Relaxed crystal structures

KBa2O (Cmme), relaxed in r2SCAN+rVV10:
{"group": "Cmme", "cell": {"a": 6.465, "b": 20.341, "c": 6.748}, "sites": [["K", "4g", 0, 0.25, 0.2643], ["Ba", "8m", 0, 0.066, 0.8015], ["O", "4a", 0.25, 0, 0]]}
